Monoclinic LuInCu2Te4 from first principles

LuInCu2Te4 was built from YScCu2Te4 (P2/m; itself a constructed crystal) by replacing Sc by In, then replacing Y by Lu.

The geometry is from r2SCAN (VASP, 500 eV cutoff) under symmetry constraints. Single-point runs followed with the hybrid HSE06 (VASP). Values from PBEsol (VASP) follow a separate relaxation.

Computing times, on virtual CPUs of a shared AMD EPYC server
Method | k-points | One run
r2SCAN (VASP) | 4×6×4 | 3.4 min on 8 CPUs
PBEsol (VASP) | 4×6×4 | 82 s on 4 CPUs
mBJ (VASP) | 4×6×4 | 37 min on 2 CPUs
TASK (VASP) | 4×6×4 | 21 min on 4 CPUs
HSE06 (VASP) | 2×3×2 | 2 min on 16 CPUs
One run is the wall time to compute the 8-atom cell from scratch, at fixed geometry with those k-points, plus any analysis of its bands, orbitals and charges, which differs between methods.

Spin-orbit coupling is left out of the properties listed below, though the crystal holds Te. Optical values are for the mean permittivity over polarisations, from direct transitions, broadened by 0.1 eV or more, and lack excitons, local fields and phonons. They have a k-mesh of their own (6×10×6), which can leave them a few per cent off. For HSE06 they come from the transitions of r2SCAN, all moved by the difference between the direct gaps, which can jump by a few tenths of an eV where that gap changes its k-point or its bands. The onset of absorption is not the band gap. In tests on known crystals, it was typically 23% too low in PBEsol and 8% too low in r2SCAN, but 9% too high with the hybrid HSE06.

The crystal is monoclinic (P2/m). Its primitive cell in extended XYZ format, in Å:
8
Lattice="7.0678 0 -0.1442 0 4.2781 0 -0.481 0 7.3193" pbc="T T T"
In -0.241 2.139 3.66
Cu 2.655 0 2.454
Cu 3.932 0 4.721
Lu 0 0 0
Te 1.386 0 4.89
Te 5.2 0 2.285
Te 1.731 2.139 1.259
Te 4.856 2.139 5.916

Band gap (eV): r2SCAN gives 0.19, HSE06 gives 0.62, PBEsol gives 0.00
Formation energy (eV/atom): r2SCAN gives −0.570, PBEsol gives −0.417
Volume per atom (Å³): r2SCAN gives 27.63, PBEsol gives 26.34
Onset of strong absorption (10 per μm), in eV: r2SCAN gives 1.61, HSE06 gives 1.80
Reflectance at 589 nm (%): r2SCAN gives 37.7, HSE06 gives 35.8, PBEsol gives 42.0
Refractive index at 589 nm: r2SCAN gives 3.75, HSE06 gives 3.86, PBEsol gives 3.99

The r2SCAN gap is so narrow that the bands may be crossed or inverted. The hybrid M08-HX in the program VASP has no result, as it failed a test of convergence.

At 0 K, the machine-learned potential PET-OMat-S finds no imaginary vibration in a supercell of 16 atoms.